Relaxed structures from a DFT study of interstitial Ti in Ti5Si3 (P63/mcm)

They can include metastable forms and reference structures, such as a clean host or a free molecule. Learned potentials proposed many of the starting structures, and made any amorphous part.

A periodic cell (Si54Ti91), relaxed in r2SCAN:
145
Lattice="0 -12.8936 0 11.1662 -6.4468 0 0 0 15.3351" pbc="T T T"
Si 2.275 -8.994 1.187
Ti 4.668 -8.074 1.236
Ti 1.927 -6.447 1.216
Si 6.646 -6.447 1.235
Ti 4.668 -4.819 1.236
Si 2.275 -3.9 1.187
Si 9.707 -16.818 1.269
Si 5.992 -15.415 1.284
Ti 8.378 -14.502 1.263
Si 2.913 -12.893 1.262
Ti 5.587 -12.893 1.274
Ti 0.926 -11.296 1.27
Ti 8.378 -11.285 1.263
Si 5.992 -10.372 1.284
Si 9.707 -8.969 1.269
Ti 9.316 -6.447 1.268
Ti 0.926 -1.598 1.27
Si 10.411 -12.893 1.425
Ti 3.714 -15.032 2.538
Ti 3.714 -10.755 2.538
Ti 0.018 -8.635 2.55
Ti 7.447 -8.586 2.542
Ti 0.018 -4.258 2.55
Ti 7.447 -4.307 2.542
Ti 2.78 -8.208 3.68
Ti 5.655 -6.447 3.741
Ti 2.78 -4.686 3.68
Ti 10.229 -17.74 3.837
Si 8.896 -15.436 3.821
Ti 6.52 -14.488 3.818
Ti 1.865 -12.894 3.823
Si 4.525 -12.893 3.831
Ti 9.175 -12.893 3.831
Ti 6.52 -11.299 3.818
Si 8.896 -10.351 3.821
Si 5.208 -9.007 3.825
Ti 10.229 -8.047 3.838
Si 8.26 -6.447 3.849
Si 5.208 -3.887 3.824
Si 1.438 -10.422 3.853
Ti 0.812 -6.447 3.902
Si 1.438 -2.472 3.853
Ti 11.144 -15.099 5.126
Ti 3.715 -10.744 5.108
Ti 11.144 -10.688 5.126
Ti 7.443 -8.595 5.114
Si 3.595 -6.447 5.083
Ti 7.443 -4.298 5.114
Ti 3.715 -2.15 5.108
Si 10.359 -12.893 6.242
Si 9.697 -16.823 6.42
Si 5.993 -15.4 6.374
Ti 8.363 -14.507 6.401
Si 2.918 -12.893 6.39
Ti 5.589 -12.894 6.391
Ti 0.917 -11.304 6.408
Ti 8.363 -11.28 6.401
Si 5.993 -10.387 6.374
Si 2.254 -8.999 6.41
Si 9.697 -8.964 6.42
Si 6.638 -6.447 6.383
Ti 9.302 -6.447 6.409
Si 2.254 -3.894 6.409
Ti 0.917 -1.59 6.408
Ti 4.689 -8.139 6.47
Ti 4.689 -4.754 6.47
Ti 1.78 -6.447 6.651
Ti 3.732 -15.033 7.678
Ti 11.154 -15.02 7.688
Ti 3.732 -10.754 7.678
Ti 11.154 -10.767 7.688
Ti 7.43 -8.595 7.677
Ti 7.43 -4.298 7.677
Si 8.897 -15.417 8.946
Ti 9.318 -12.893 8.913
Si 1.459 -10.368 8.928
Si 8.897 -10.37 8.946
Si 8.242 -6.447 8.949
Si 1.459 -2.525 8.928
Ti 10.233 -17.73 8.957
Ti 6.519 -14.492 8.951
Ti 1.864 -12.893 8.953
Si 4.53 -12.893 8.953
Ti 6.519 -11.295 8.951
Si 5.179 -8.981 8.983
Ti 2.788 -8.063 8.985
Ti 10.233 -8.057 8.957
Ti 5.572 -6.447 8.967
Ti 2.787 -4.831 8.985
Si 5.179 -3.913 8.983
Si 0.798 -6.447 9.068
Ti 7.449 -17.189 10.231
Ti 11.16 -15.067 10.236
Ti 3.715 -15.036 10.231
Ti 3.715 -10.751 10.231
Ti 11.16 -10.72 10.236
Ti 7.449 -8.598 10.231
Si 9.707 -16.817 11.513
Si 5.987 -15.419 11.501
Ti 8.377 -14.501 11.501
Si 2.913 -12.893 11.503
Ti 5.581 -12.893 11.496
Si 10.371 -12.893 11.491
Ti 0.926 -11.288 11.5
Ti 8.377 -11.286 11.501
Si 5.987 -10.368 11.501
Si 2.262 -8.979 11.512
Si 9.707 -8.97 11.513
Ti 4.652 -8.06 11.503
Ti 1.875 -6.447 11.523
Si 6.641 -6.447 11.505
Ti 9.307 -6.447 11.503
Ti 4.652 -4.834 11.503
Si 2.262 -3.915 11.512
Ti 0.926 -1.605 11.5
Ti 7.447 -17.19 12.777
Ti 3.721 -15.038 12.773
Ti 3.721 -10.749 12.773
Ti 0.001 -8.597 12.783
Ti 7.447 -8.597 12.777
Ti 0.001 -4.296 12.783
Si 4.533 -12.893 14.04
Si 5.188 -8.981 14.037
Ti 2.803 -8.061 14.034
Si 0.817 -6.447 14.036
Ti 2.803 -4.832 14.034
Si 5.188 -3.912 14.037
Ti 10.239 -17.729 14.058
Si 8.904 -15.416 14.051
Ti 6.523 -14.495 14.054
Ti 1.861 -12.893 14.05
Ti 9.323 -12.893 14.085
Ti 6.523 -11.292 14.054
Si 1.463 -10.363 14.067
Si 8.904 -10.371 14.051
Ti 10.238 -8.058 14.058
Ti 5.577 -6.447 14.051
Si 8.248 -6.447 14.056
Si 1.463 -2.53 14.068
Ti 7.447 -17.183 15.323
Ti 3.741 -15.025 15.315
Ti 11.152 -15.021 15.327
Ti 3.741 -10.762 15.315
Ti 11.152 -10.766 15.327
Ti 7.447 -8.604 15.323

A periodic cell (Si54Ti91), relaxed in r2SCAN:
145
Lattice="0 -12.8936 0 11.1662 -6.4468 0 0 0 15.3351" pbc="T T T"
Si 2.26 -8.981 1.189
Si 6.649 -6.447 1.188
Si 2.26 -3.913 1.189
Si 9.709 -16.815 1.288
Si 5.989 -15.415 1.266
Ti 8.376 -14.505 1.264
Si 2.917 -12.894 1.288
Ti 5.584 -12.894 1.264
Si 10.357 -12.894 1.266
Ti 0.929 -11.287 1.278
Ti 8.376 -11.282 1.264
Si 5.989 -10.372 1.266
Si 9.709 -8.972 1.288
Ti 4.657 -8.064 1.259
Ti 1.856 -6.447 1.259
Ti 9.312 -6.447 1.278
Ti 4.657 -4.83 1.259
Ti 0.929 -1.607 1.278
Ti 3.723 -10.732 2.55
Ti 0.012 -8.589 2.55
Ti 7.434 -8.589 2.55
Ti 0.012 -4.304 2.55
Ti 7.434 -4.304 2.55
Ti 3.723 -2.162 2.55
Ti 2.701 -8.218 3.668
Ti 5.769 -6.447 3.666
Ti 2.7 -4.676 3.667
Ti 10.235 -17.726 3.842
Si 8.901 -15.415 3.803
Ti 6.514 -14.507 3.817
Ti 1.866 -12.894 3.842
Si 4.533 -12.894 3.802
Ti 9.308 -12.894 3.817
Ti 6.514 -11.28 3.817
Si 1.43 -10.418 3.848
Si 8.901 -10.372 3.803
Ti 10.235 -8.062 3.842
Si 8.309 -6.447 3.848
Si 1.43 -2.475 3.848
Si 5.159 -8.934 3.853
Si 0.851 -6.447 3.854
Si 5.159 -3.96 3.854
Ti 7.467 -17.179 5.111
Ti 11.145 -15.055 5.111
Ti 3.723 -15.017 5.111
Ti 3.723 -10.77 5.111
Ti 11.145 -10.732 5.111
Ti 7.467 -8.608 5.111
Ti 3.725 -6.447 5.11
Si 9.711 -16.819 6.419
Si 6.016 -15.369 6.373
Ti 8.378 -14.508 6.38
Si 2.913 -12.894 6.419
Ti 5.581 -12.894 6.38
Si 10.304 -12.894 6.374
Ti 0.932 -11.281 6.405
Ti 8.378 -11.279 6.38
Si 6.016 -10.418 6.374
Si 9.711 -8.969 6.42
Si 2.287 -8.935 6.368
Si 6.595 -6.447 6.368
Ti 9.305 -6.447 6.405
Si 2.287 -3.959 6.368
Ti 0.932 -1.613 6.405
Ti 4.745 -8.218 6.555
Ti 1.679 -6.447 6.554
Ti 4.746 -4.676 6.555
Ti 3.723 -10.732 7.672
Ti 0.012 -8.59 7.672
Ti 7.434 -8.589 7.672
Ti 0.012 -4.304 7.672
Ti 7.434 -4.304 7.672
Ti 3.723 -2.162 7.672
Si 8.903 -15.419 8.934
Ti 6.517 -14.501 8.943
Si 4.529 -12.894 8.934
Ti 9.301 -12.894 8.943
Ti 6.517 -11.287 8.943
Si 8.903 -10.368 8.934
Ti 10.237 -17.729 8.958
Ti 1.862 -12.894 8.958
Si 1.457 -10.372 8.956
Si 5.186 -8.981 9.034
Ti 2.789 -8.064 8.963
Ti 10.237 -8.058 8.958
Si 0.797 -6.447 9.033
Ti 5.591 -6.447 8.963
Si 8.255 -6.447 8.956
Ti 2.789 -4.829 8.963
Si 5.186 -3.913 9.034
Si 1.457 -2.522 8.956
Ti 7.463 -17.192 10.233
Ti 11.159 -15.058 10.233
Ti 3.714 -15.028 10.233
Ti 3.714 -10.759 10.233
Ti 11.159 -10.729 10.233
Ti 7.463 -8.595 10.233
Si 9.71 -16.816 11.518
Si 5.985 -15.424 11.492
Ti 8.375 -14.504 11.495
Si 2.916 -12.894 11.518
Ti 5.586 -12.894 11.495
Si 10.366 -12.894 11.492
Ti 0.929 -11.286 11.506
Ti 8.375 -11.284 11.494
Si 5.985 -10.364 11.492
Si 2.262 -8.978 11.507
Si 9.71 -8.971 11.518
Ti 4.651 -8.055 11.514
Ti 1.867 -6.447 11.514
Si 6.646 -6.447 11.507
Ti 9.311 -6.447 11.506
Ti 4.651 -4.839 11.514
Si 2.262 -3.915 11.507
Ti 0.929 -1.608 11.506
Ti 3.723 -10.744 12.778
Ti 0.002 -8.595 12.778
Ti 7.445 -8.595 12.778
Ti 0.002 -4.298 12.778
Ti 7.445 -4.298 12.778
Ti 3.723 -2.15 12.778
Si 8.903 -15.418 14.039
Si 4.531 -12.894 14.039
Si 8.903 -10.369 14.039
Si 5.185 -8.978 14.05
Ti 2.795 -8.055 14.043
Si 0.8 -6.447 14.05
Ti 5.58 -6.447 14.043
Ti 2.795 -4.839 14.043
Si 5.185 -3.915 14.05
Ti 10.238 -17.73 14.062
Ti 6.517 -14.501 14.051
Ti 1.86 -12.894 14.062
Ti 9.302 -12.894 14.051
Ti 6.517 -11.286 14.051
Si 1.462 -10.364 14.065
Ti 10.238 -8.057 14.062
Si 8.246 -6.447 14.065
Si 1.462 -2.53 14.064
Ti 7.453 -17.176 15.324
Ti 3.733 -15.028 15.324
Ti 11.15 -15.042 15.324
Ti 3.733 -10.759 15.324
Ti 11.15 -10.746 15.324
Ti 7.453 -8.611 15.324

A periodic cell (Si54Ti91), relaxed in r2SCAN:
145
Lattice="0 -12.8936 0 11.1662 -6.4468 0 0 0 15.3351" pbc="T T T"
Si 5.976 -15.439 1.235
Si 10.383 -12.893 1.236
Si 5.977 -10.349 1.236
Si 9.707 -16.81 1.275
Ti 8.371 -14.497 1.31
Si 2.923 -12.894 1.276
Ti 5.595 -12.894 1.31
Ti 0.931 -11.284 1.275
Ti 8.37 -11.291 1.312
Si 2.268 -8.968 1.272
Si 9.707 -8.977 1.276
Ti 4.647 -8.047 1.264
Ti 1.876 -6.447 1.264
Si 6.635 -6.447 1.271
Ti 9.308 -6.447 1.275
Ti 4.646 -4.848 1.264
Si 2.267 -3.926 1.271
Ti 0.931 -1.61 1.275
Ti 3.72 -10.736 2.551
Ti 0.011 -8.594 2.551
Ti 7.439 -8.588 2.551
Ti 0.011 -4.299 2.552
Ti 7.439 -4.306 2.551
Ti 3.72 -2.159 2.551
Ti 10.241 -17.736 3.833
Si 8.885 -15.386 3.833
Ti 6.347 -14.794 3.833
Ti 1.853 -12.894 3.833
Si 4.566 -12.893 3.833
Ti 7.442 -12.903 3.833
Ti 9.637 -12.888 3.833
Ti 6.354 -10.994 3.833
Si 1.457 -10.373 3.833
Si 8.887 -10.395 3.833
Si 5.124 -8.874 3.833
Ti 2.786 -8.07 3.833
Ti 10.243 -8.047 3.833
Si 0.922 -6.448 3.833
Ti 5.598 -6.448 3.833
Si 8.256 -6.447 3.833
Ti 2.785 -4.823 3.833
Si 5.123 -4.023 3.833
Si 1.457 -2.521 3.833
Ti 3.72 -10.736 5.114
Ti 0.011 -8.595 5.114
Ti 7.439 -8.588 5.114
Ti 0.011 -4.299 5.114
Ti 7.439 -4.306 5.115
Ti 3.719 -2.159 5.115
Si 9.707 -16.81 6.391
Si 5.976 -15.439 6.43
Ti 8.371 -14.497 6.356
Si 2.923 -12.894 6.39
Ti 5.594 -12.894 6.356
Si 10.383 -12.893 6.429
Ti 0.931 -11.284 6.391
Ti 8.371 -11.291 6.354
Si 5.977 -10.349 6.429
Si 2.268 -8.968 6.394
Si 9.707 -8.977 6.389
Ti 4.647 -8.046 6.402
Ti 1.876 -6.447 6.402
Si 6.635 -6.447 6.395
Ti 9.308 -6.447 6.391
Ti 4.646 -4.848 6.402
Si 2.268 -3.926 6.395
Ti 0.931 -1.61 6.391
Ti 3.71 -10.742 7.673
Ti 0.01 -8.606 7.673
Ti 7.45 -8.583 7.673
Ti 0.01 -4.288 7.673
Ti 7.449 -4.311 7.673
Ti 3.71 -2.152 7.673
Ti 10.239 -17.732 8.946
Si 8.904 -15.42 8.934
Ti 6.517 -14.501 8.948
Ti 1.859 -12.894 8.946
Si 4.528 -12.894 8.934
Ti 9.301 -12.894 8.948
Ti 6.517 -11.286 8.948
Si 8.904 -10.368 8.934
Si 5.184 -8.976 8.942
Ti 2.793 -8.058 8.95
Ti 10.238 -8.056 8.946
Si 0.802 -6.447 8.942
Ti 5.584 -6.447 8.95
Ti 2.793 -4.835 8.95
Si 5.184 -3.917 8.942
Si 1.458 -10.37 8.956
Si 8.253 -6.447 8.956
Si 1.458 -2.524 8.956
Ti 7.446 -17.188 10.224
Ti 3.726 -15.04 10.224
Ti 11.164 -15.041 10.224
Ti 3.726 -10.747 10.224
Ti 11.164 -10.746 10.224
Ti 7.446 -8.599 10.224
Si 9.709 -16.815 11.5
Si 5.988 -15.418 11.5
Ti 8.376 -14.506 11.5
Si 2.917 -12.894 11.5
Ti 5.583 -12.894 11.5
Si 10.361 -12.894 11.5
Ti 0.931 -11.284 11.5
Ti 8.376 -11.281 11.5
Si 5.988 -10.369 11.5
Si 2.264 -8.975 11.5
Si 9.709 -8.972 11.501
Ti 4.653 -8.057 11.5
Ti 1.864 -6.447 11.5
Si 6.643 -6.447 11.5
Ti 9.308 -6.447 11.5
Ti 4.653 -4.837 11.5
Si 2.264 -3.919 11.5
Ti 0.931 -1.61 11.5
Ti 7.446 -17.188 12.777
Ti 3.726 -15.04 12.777
Ti 11.164 -15.041 12.777
Ti 3.726 -10.747 12.777
Ti 11.164 -10.746 12.777
Ti 7.446 -8.599 12.777
Si 1.458 -10.37 14.045
Si 8.253 -6.447 14.044
Si 1.458 -2.524 14.044
Ti 10.239 -17.732 14.055
Si 8.904 -15.42 14.067
Ti 6.517 -14.501 14.053
Ti 1.859 -12.894 14.055
Si 4.528 -12.894 14.067
Ti 9.301 -12.894 14.053
Ti 6.517 -11.286 14.053
Si 8.904 -10.368 14.067
Si 5.184 -8.976 14.059
Ti 2.793 -8.058 14.051
Ti 10.238 -8.056 14.055
Si 0.802 -6.447 14.059
Ti 5.584 -6.447 14.051
Ti 2.793 -4.835 14.051
Si 5.184 -3.917 14.059
Ti 3.71 -10.742 15.328
Ti 0.01 -8.606 15.328
Ti 7.45 -8.583 15.328
Ti 0.01 -4.288 15.328
Ti 7.45 -4.311 15.327
Ti 3.71 -2.152 15.327

A periodic cell (Si54Ti91), relaxed in r2SCAN:
145
Lattice="0 -12.8936 0 11.1662 -6.4468 0 0 0 15.3351" pbc="T T T"
Ti 0.019 -8.592 -0.001
Ti 7.433 -4.312 -0.001
Ti 4.716 -8.168 0.651
Si 6.011 -10.41 1.241
Ti 1.814 -6.397 1.227
Ti 4.634 -4.769 1.226
Si 9.71 -16.817 1.267
Si 5.994 -15.412 1.288
Ti 8.379 -14.511 1.284
Si 2.937 -12.857 1.316
Ti 5.594 -12.903 1.258
Si 10.352 -12.896 1.288
Ti 8.379 -11.296 1.258
Ti 0.951 -11.249 1.27
Si 9.667 -8.971 1.316
Si 2.306 -8.921 1.268
Si 6.574 -6.456 1.268
Ti 9.267 -6.447 1.27
Si 2.24 -3.878 1.26
Ti 0.909 -1.573 1.285
Ti 4.179 -7.237 2.416
Ti 3.79 -10.61 2.563
Ti 0.007 -8.599 2.562
Ti 7.295 -8.587 2.563
Ti 0.001 -4.295 2.555
Ti 7.445 -4.305 2.562
Ti 3.72 -2.148 2.555
Ti 10.24 -17.735 3.82
Ti 6.52 -14.473 3.84
Si 4.515 -12.865 3.793
Ti 9.275 -12.882 3.84
Ti 6.498 -11.254 3.824
Si 1.458 -10.389 3.81
Si 8.884 -10.342 3.793
Si 8.269 -6.457 3.811
Si 0.767 -6.432 3.847
Ti 2.825 -4.891 3.774
Si 5.187 -3.88 3.847
Si 1.469 -2.543 3.838
Si 8.904 -15.421 3.852
Ti 1.855 -12.903 3.854
Ti 10.248 -8.058 3.854
Si 5.175 -8.962 4.077
Ti 2.693 -8.084 4.163
Ti 5.656 -6.374 4.163
Ti 3.726 -15.014 5.111
Ti 11.141 -10.733 5.111
Ti 0.018 -8.606 5.127
Ti 7.445 -4.317 5.127
Ti 3.682 -10.761 5.158
Ti 7.479 -8.568 5.158
Si 9.71 -16.817 6.382
Si 5.987 -15.414 6.375
Ti 8.376 -14.507 6.401
Si 2.912 -12.903 6.419
Ti 5.583 -12.886 6.382
Si 10.356 -12.892 6.375
Ti 0.924 -11.296 6.387
Ti 8.369 -11.277 6.382
Si 5.976 -10.349 6.374
Si 9.72 -8.972 6.419
Ti 1.853 -6.454 6.445
Ti 9.322 -6.448 6.388
Ti 4.664 -4.831 6.445
Si 2.268 -3.927 6.356
Ti 0.933 -1.615 6.395
Si 2.25 -8.994 6.538
Ti 4.645 -8.045 6.515
Si 6.665 -6.446 6.538
Ti 7.456 -17.161 7.686
Ti 11.135 -15.037 7.686
Ti 3.74 -10.77 7.698
Ti 7.458 -8.623 7.698
Ti 0.015 -4.309 7.665
Ti 3.725 -2.167 7.665
Ti 10.235 -17.726 8.946
Ti 6.516 -14.507 8.946
Ti 1.856 -12.9 8.947
Si 4.53 -12.913 8.943
Ti 9.307 -12.896 8.946
Ti 6.529 -11.307 8.938
Si 1.456 -10.365 8.936
Si 8.919 -10.379 8.943
Ti 10.245 -8.057 8.947
Si 8.249 -6.443 8.936
Ti 2.798 -4.845 8.937
Si 1.465 -2.535 8.946
Si 8.899 -15.412 8.967
Si 5.194 -8.996 8.968
Ti 2.801 -8.059 8.979
Si 0.804 -6.454 8.963
Ti 5.58 -6.454 8.979
Si 5.188 -3.922 8.963
Ti 7.454 -17.185 10.229
Ti 11.157 -15.048 10.229
Ti 3.725 -10.766 10.21
Ti 7.463 -8.608 10.21
Ti 0.008 -4.306 10.22
Ti 3.726 -2.159 10.22
Ti 4.643 -8.04 11.411
Si 9.71 -16.818 11.503
Si 5.985 -15.424 11.505
Ti 8.376 -14.507 11.513
Si 2.913 -12.917 11.478
Ti 5.588 -12.897 11.488
Si 10.366 -12.895 11.505
Ti 0.922 -11.304 11.498
Ti 8.376 -11.287 11.488
Si 5.981 -10.357 11.515
Si 2.254 -8.995 11.462
Si 9.731 -8.98 11.478
Ti 1.865 -6.458 11.497
Ti 9.329 -6.45 11.498
Si 6.664 -6.448 11.462
Ti 4.661 -4.843 11.497
Si 2.27 -3.93 11.489
Ti 0.939 -1.626 11.505
Ti 3.683 -10.792 12.727
Ti 7.505 -8.585 12.727
Ti 7.45 -17.193 12.775
Ti 0 -8.601 12.775
Ti 0.008 -4.294 12.775
Ti 3.716 -2.153 12.775
Si 5.218 -9.036 13.737
Ti 2.793 -8.072 13.935
Ti 5.595 -6.454 13.935
Si 4.538 -12.897 14.036
Ti 6.523 -11.296 14.043
Si 1.455 -10.374 14.046
Si 8.901 -10.377 14.036
Si 0.807 -6.443 14.034
Si 8.257 -6.446 14.046
Ti 2.788 -4.827 14.024
Si 5.178 -3.919 14.034
Ti 10.24 -17.734 14.056
Si 8.908 -15.428 14.072
Ti 6.522 -14.507 14.053
Ti 1.868 -12.895 14.057
Ti 9.304 -12.901 14.053
Ti 10.235 -8.064 14.057
Si 1.458 -2.525 14.082
Ti 3.731 -15.023 15.333
Ti 3.739 -10.732 15.282
Ti 11.146 -10.742 15.333
Ti 7.426 -8.603 15.282

A periodic cell (Si54Ti91), relaxed in r2SCAN:
145
Lattice="0 -12.8936 0 11.1662 -6.4468 0 0 0 15.3351" pbc="T T T"
Si 5.942 -15.479 0.944
Ti 8.367 -14.514 1.143
Ti 5.565 -12.896 1.143
Si 10.353 -12.885 1.242
Ti 8.372 -11.27 1.231
Si 5.982 -10.362 1.242
Si 6.622 -6.446 1.243
Si 2.258 -3.926 1.243
Si 9.705 -16.816 1.254
Si 2.902 -12.889 1.254
Ti 0.92 -11.283 1.264
Si 2.252 -8.977 1.28
Si 9.701 -8.967 1.29
Ti 4.637 -8.056 1.26
Ti 1.856 -6.45 1.261
Ti 9.292 -6.444 1.265
Ti 4.637 -4.845 1.25
Ti 0.925 -1.613 1.265
Ti 7.421 -17.175 2.489
Ti 3.734 -15.046 2.489
Ti 11.141 -15.035 2.542
Ti 3.727 -10.754 2.542
Ti 7.428 -8.572 2.541
Ti 0.014 -4.291 2.541
Ti 6.442 -14.612 3.194
Ti 10.209 -17.691 3.813
Si 8.854 -15.363 3.81
Ti 1.892 -12.889 3.813
Si 4.586 -12.899 3.811
Ti 9.346 -12.839 3.769
Ti 6.526 -11.211 3.77
Si 1.449 -10.366 3.81
Si 8.92 -10.32 3.802
Si 5.166 -8.961 3.831
Ti 2.781 -8.06 3.827
Ti 10.251 -8.015 3.827
Ti 5.566 -6.452 3.8
Si 0.808 -6.445 3.831
Ti 2.781 -4.845 3.801
Si 5.148 -3.96 3.783
Si 8.223 -6.406 3.859
Si 1.492 -2.52 3.859
Ti 6.981 -13.681 4.957
Ti 7.37 -17.052 5.106
Ti 3.865 -15.029 5.106
Ti 11.153 -15.041 5.104
Ti 3.715 -10.747 5.104
Ti 11.158 -10.737 5.097
Ti 7.44 -8.591 5.097
Ti 8.335 -11.334 6.316
Si 6.645 -6.413 6.336
Si 2.275 -3.891 6.336
Si 9.701 -16.831 6.353
Si 2.891 -12.899 6.353
Si 10.392 -12.874 6.39
Ti 0.919 -11.284 6.363
Si 5.972 -10.322 6.39
Si 2.256 -8.97 6.394
Si 9.691 -8.985 6.381
Ti 4.64 -8.022 6.382
Ti 9.304 -6.452 6.397
Ti 1.884 -6.431 6.382
Ti 4.662 -4.803 6.367
Ti 0.912 -1.606 6.397
Si 5.985 -15.404 6.62
Ti 8.467 -14.526 6.706
Ti 5.504 -12.816 6.706
Ti 7.478 -17.203 7.7
Ti 3.68 -15.011 7.7
Ti 11.142 -15.048 7.67
Ti 3.715 -10.76 7.67
Ti 7.434 -8.563 7.654
Ti 0.019 -4.282 7.654
Ti 10.236 -17.738 8.93
Ti 1.838 -12.89 8.93
Si 1.45 -10.366 8.925
Si 8.892 -10.369 8.899
Si 5.172 -8.963 8.917
Ti 2.784 -8.055 8.943
Ti 10.227 -8.057 8.938
Si 0.803 -6.44 8.917
Ti 5.577 -6.435 8.925
Ti 2.79 -4.826 8.925
Si 5.184 -3.898 8.917
Ti 9.307 -12.896 8.988
Ti 6.496 -11.273 8.988
Si 8.248 -6.452 8.961
Si 1.44 -2.521 8.961
Si 8.909 -15.437 9.08
Ti 6.514 -14.487 9.058
Si 4.494 -12.888 9.08
Ti 11.145 -10.751 10.208
Ti 3.704 -10.71 10.229
Ti 0.025 -8.586 10.229
Ti 7.434 -8.609 10.208
Ti 7.42 -4.318 10.241
Ti 3.702 -2.172 10.241
Si 9.704 -16.807 11.479
Si 5.965 -15.438 11.51
Ti 8.359 -14.501 11.521
Si 2.911 -12.885 11.479
Ti 5.58 -12.896 11.521
Si 10.356 -12.896 11.506
Ti 0.925 -11.274 11.488
Ti 8.362 -11.287 11.48
Si 5.971 -10.365 11.506
Si 2.261 -8.961 11.509
Si 9.695 -8.978 11.489
Ti 4.644 -8.056 11.489
Si 6.63 -6.462 11.486
Ti 1.853 -6.444 11.489
Ti 9.304 -6.449 11.489
Ti 4.631 -4.856 11.48
Si 2.24 -3.928 11.486
Ti 0.914 -1.605 11.489
Ti 3.705 -10.734 12.771
Ti 11.151 -10.748 12.762
Ti 0.003 -8.597 12.771
Ti 7.434 -8.602 12.762
Ti 7.435 -4.315 12.753
Ti 3.697 -2.157 12.753
Ti 10.237 -17.746 14.041
Si 8.906 -15.437 14.004
Ti 6.517 -14.483 13.954
Ti 1.83 -12.893 14.041
Si 4.496 -12.891 14.004
Ti 9.295 -12.9 14.039
Ti 6.498 -11.285 14.04
Si 1.449 -10.367 14.046
Si 8.89 -10.372 14.031
Si 5.174 -8.972 14.047
Ti 10.22 -8.068 14.047
Si 8.247 -6.466 14.021
Si 0.794 -6.443 14.048
Ti 5.572 -6.445 14.031
Ti 2.784 -4.836 14.031
Si 1.428 -2.529 14.021
Ti 2.784 -8.055 14.056
Si 5.179 -3.906 14.058
Ti 11.16 -15.043 15.318
Ti 3.71 -10.742 15.318
Ti 11.152 -10.736 15.318
Ti 7.444 -8.596 15.318
Ti 7.477 -4.34 15.27
Ti 3.654 -2.133 15.27
